Relaxed surfaces of CaMg2N2 (P-3m1)

Miller indices refer to the conventional cell with roughly a = 3.5 Å, c = 6.1 Å. A slab's termination, or an adsorbate's site, needn't be the most stable one. Unless it was free, the lattice is the bulk crystal's, which may come from another functional.

A (10-11) slab (6 Ca, 12 Mg and 12 N atoms), relaxed in r2SCAN:
30
Lattice="3.5301 0 0 1.7651 6.7831 0 0 0 30.3402" pbc="T T F"
Mg 1.765 1.564 7.65
N 3.53 0.614 8.171
Ca 3.53 5.323 8.274
N 1.765 3.529 8.608
Mg 3.53 2.586 9.26
Mg 3.53 0.102 10.215
N 3.53 5.929 10.87
Ca 1.765 4.049 11.095
N 3.53 2.123 11.294
Mg 1.765 1.164 11.913
Mg 3.53 5.519 12.97
N 1.765 4.56 13.622
Ca 3.53 2.645 13.802
N 1.765 0.742 13.988
Mg 1.765 6.569 14.647
Mg 1.765 4.135 15.693
N 3.53 3.179 16.352
Ca 1.765 1.276 16.538
N 1.765 6.143 16.718
Mg 3.53 5.185 17.37
Mg 3.53 2.757 18.428
N 1.765 1.798 19.046
Ca 1.765 6.655 19.245
N 3.53 4.775 19.47
Mg 1.765 3.819 20.125
Mg 1.765 1.335 21.08
N 3.53 0.392 21.732
Ca 3.53 5.381 22.066
N 1.765 3.307 22.17
Mg 3.53 2.357 22.69

A (10-12) slab (12 Ca, 24 Mg and 24 N atoms), relaxed in r2SCAN:
60
Lattice="7.0602 0 0 0 8.6052 0 0 0 27.9271" pbc="T T F"
Ca 0 0.602 7.573
Mg 3.53 2.885 7.812
Mg 0 3.399 7.815
N 1.634 2.135 8.029
N 5.427 2.135 8.029
N 3.53 4.557 9.364
N 0 4.685 9.424
Ca 1.815 6.357 9.633
Ca 5.245 6.357 9.633
Mg 1.888 0.801 9.69
Mg 5.172 0.801 9.69
Mg 1.763 3.486 9.684
Mg 5.297 3.486 9.684
N 0 8.338 9.875
N 3.53 8.26 10.161
N 1.778 2.38 11.435
N 5.282 2.38 11.435
Mg 0 1.307 11.619
Mg 3.53 1.245 11.743
Mg 0 7.259 11.833
Ca 3.53 4.238 11.884
Ca 0 4.311 11.88
Mg 3.53 7.205 11.939
N 1.745 6.124 12.24
N 5.315 6.124 12.24
N 0 0.215 13.455
N 3.53 0.192 13.551
Mg 1.745 7.702 13.812
Mg 5.315 7.702 13.812
Ca 1.737 2.088 13.964
Ca 5.323 2.088 13.964
Mg 1.745 5.08 14.115
Mg 5.315 5.08 14.115
N 3.53 3.985 14.376
N 0 3.961 14.472
N 1.745 6.658 15.687
N 5.315 6.658 15.687
Mg 3.53 5.577 15.988
Ca 0 8.471 16.047
Ca 3.53 8.544 16.043
Mg 0 5.523 16.094
Mg 3.53 2.932 16.184
Mg 0 2.87 16.309
N 1.778 1.796 16.492
N 5.282 1.796 16.492
N 3.53 4.522 17.766
N 0 4.444 18.052
Mg 1.763 0.691 18.243
Mg 5.297 0.691 18.243
Mg 1.888 3.376 18.237
Mg 5.172 3.376 18.237
Ca 1.815 6.425 18.294
Ca 5.245 6.425 18.294
N 0 8.097 18.503
N 3.53 8.225 18.563
N 1.634 2.042 19.899
N 5.427 2.042 19.899
Mg 0 0.778 20.112
Mg 3.53 1.292 20.115
Ca 0 3.575 20.354

A (20-21) slab (14 Ca, 28 Mg and 28 N atoms), relaxed in r2SCAN:
70
Lattice="7.0602 0 0 1.7651 12.49 0 0 0 25.3946" pbc="T T F"
Ca 1.772 11.876 7.478
Mg 3.5 8.442 7.695
Mg 7.094 8.451 7.692
N 3.388 10.483 8.2
N 7.205 10.49 8.204
N 5.299 7.654 8.323
N 1.764 7.573 8.457
Mg 5.295 10.047 8.761
Ca 7.06 5.75 8.946
Ca 3.528 5.728 8.954
Mg 5.253 2.032 9.129
Mg 1.767 9.695 9.143
Mg 1.811 2.034 9.164
N 7.057 1.109 9.667
N 1.768 4.086 9.724
N 5.294 4.088 9.678
N 3.54 1.227 9.917
Mg 5.294 7.766 10.412
Ca 3.567 11.736 10.374
Ca 7.024 11.735 10.355
Mg 7.045 3.341 10.513
Mg 3.55 3.337 10.573
Mg 1.767 7.585 10.571
N 5.297 9.96 11.006
N 1.764 9.893 11.155
N 3.554 6.926 11.366
N 7.037 6.926 11.367
Mg 3.546 9.116 11.89
Mg 7.045 9.111 11.886
Mg 3.54 1.138 11.992
Mg 7.05 1.095 11.956
Ca 5.299 5.218 12.008
Ca 1.76 5.101 12.051
N 7.059 3.275 12.597
N 1.764 0.311 12.734
N 3.531 3.315 12.661
N 5.296 0.351 12.797
Ca 5.301 11.015 13.344
Mg 1.755 2.488 13.403
Mg 5.305 2.531 13.439
Ca 1.761 10.898 13.387
Mg 3.514 7 13.505
Mg 7.075 7.005 13.508
N 3.506 9.19 14.029
N 7.083 9.19 14.028
N 5.296 6.223 14.24
N 1.763 6.156 14.389
Mg 1.745 0.289 14.821
Mg 5.294 8.531 14.824
Mg 5.311 0.285 14.881
Ca 3.493 4.38 15.021
Ca 7.097 4.381 15.04
Mg 1.766 8.35 14.982
N 1.756 2.399 15.478
N 5.298 2.517 15.727
N 1.766 12.028 15.716
N 5.292 12.03 15.671
Mg 3.484 1.592 16.231
Mg 7.103 1.594 16.266
Mg 5.293 6.421 16.252
Ca 3.532 10.388 16.441
Ca 7.061 10.366 16.449
Mg 1.766 6.069 16.633
N 5.296 8.543 16.938
N 1.761 8.462 17.072
N 3.672 5.633 17.195
N 6.916 5.626 17.191
Mg 3.56 7.674 17.7
Mg 7.027 7.665 17.703
Ca 5.288 4.24 17.917

A (10-10) slab (10 Ca, 20 Mg and 20 N atoms), relaxed in r2SCAN:
50
Lattice="7.009 0 0 3.453 6.0994 0 0 0 30.3059" pbc="T T F"
Ca 10.033 5.848 7.676
N 4.709 0.528 8.677
Mg 8.048 2.719 8.679
N 2.78 3.836 8.665
Mg 6.33 5.66 8.694
Mg 3.616 2.11 9.223
N 1.267 0.741 9.301
N 6.649 3.869 9.684
Mg 8.531 4.966 9.804
Ca 6.084 1.54 10.551
Ca 4.333 4.535 10.571
Mg 1.945 1.141 11.415
N 3.85 2.25 11.511
Mg 7.079 4.122 11.716
N 9.085 5.287 11.726
Mg 4.229 0.46 12.596
N 7.555 2.307 12.6
Mg 2.477 3.448 12.634
N 5.728 5.442 12.566
Ca 0.026 0.026 13.564
Ca 5.214 3.023 13.684
N 4.71 0.735 14.634
Mg 6.223 5.695 14.606
Mg 8.006 2.601 14.671
N 2.959 3.736 14.681
N 6.614 3.888 15.625
Mg 8.576 5.023 15.635
N 1.41 0.79 15.672
Mg 3.35 1.929 15.7
Ca 4.359 4.601 16.622
Ca 6.094 1.499 16.742
Mg 1.891 1.065 17.709
N 3.845 2.182 17.739
Mg 7.096 4.176 17.672
N 9.026 5.317 17.706
N 7.497 2.337 18.579
Mg 2.494 3.503 18.59
N 5.723 5.374 18.795
Mg 4.175 0.384 18.891
Ca 5.24 3.089 19.735
Ca 3.489 6.085 19.755
Mg 8.051 2.658 20.502
N 2.924 3.755 20.622
N 4.853 0.784 21.005
Mg 5.957 5.514 21.083
N 1.411 0.997 21.629
Mg 3.243 1.964 21.612
N 6.793 3.788 21.641
Mg 8.534 4.905 21.627
Ca 6.549 1.776 22.63

A (21-33) slab (11 Ca, 22 Mg and 22 N atoms), relaxed in r2SCAN:
55
Lattice="7.009 0 0 -0.889 9.2974 0 0 0 26.2258" pbc="T T F"
Mg 1.14 7.714 7.532
N 0.458 5.846 7.762
Ca 5.4 6.883 8.028
N -0.299 8.823 8.588
Mg 1.063 1.5 8.661
N 3.012 7.725 8.667
Mg 2.201 5.795 8.778
Ca 5.174 0.601 9.066
Mg -0.109 4.62 9.246
N 6.629 2.622 9.647
N 2.938 1.652 9.763
Mg 1.618 8.907 9.784
Ca 4.288 3.647 10.183
N 5.709 5.91 10.508
Mg -0.759 8.009 10.527
N 2.177 4.883 10.636
Mg 1.517 2.907 10.747
Ca 3.53 7.017 11.076
Mg 6.226 1.914 11.576
Mg 0.688 6.043 11.576
N 4.854 9.178 11.572
N 1.145 8.126 11.654
Ca 3.442 1.04 12.183
Mg 5.348 5.193 12.486
N 4.842 3.146 12.625
Mg 0.691 0.062 12.721
N 1.143 2.132 12.683
Ca 2.564 4.266 13.113
N 3.985 6.4 13.543
Mg 4.437 8.47 13.505
N 0.286 5.386 13.601
Mg -0.22 3.34 13.74
Ca 1.686 7.492 14.043
N 3.983 0.407 14.571
Mg 5.911 6.618 14.65
Mg 4.44 2.489 14.65
N -0.615 8.652 14.654
Ca 1.598 1.515 15.15
Mg 3.611 5.626 15.479
N 2.951 3.649 15.59
Mg 5.887 0.523 15.699
N 6.428 2.622 15.718
Ca 0.84 4.886 16.043
Mg 2.621 8.923 16.442
N 2.19 6.88 16.463
N 5.508 5.91 16.579
Mg 5.237 3.912 16.98
Ca -0.046 7.931 17.16
Mg 2.927 2.737 17.448
N 2.116 0.807 17.559
Mg 4.065 7.032 17.565
N 4.538 9.007 17.637
Ca 6.737 1.649 18.198
N 4.67 2.686 18.464
Mg 3.988 0.819 18.694
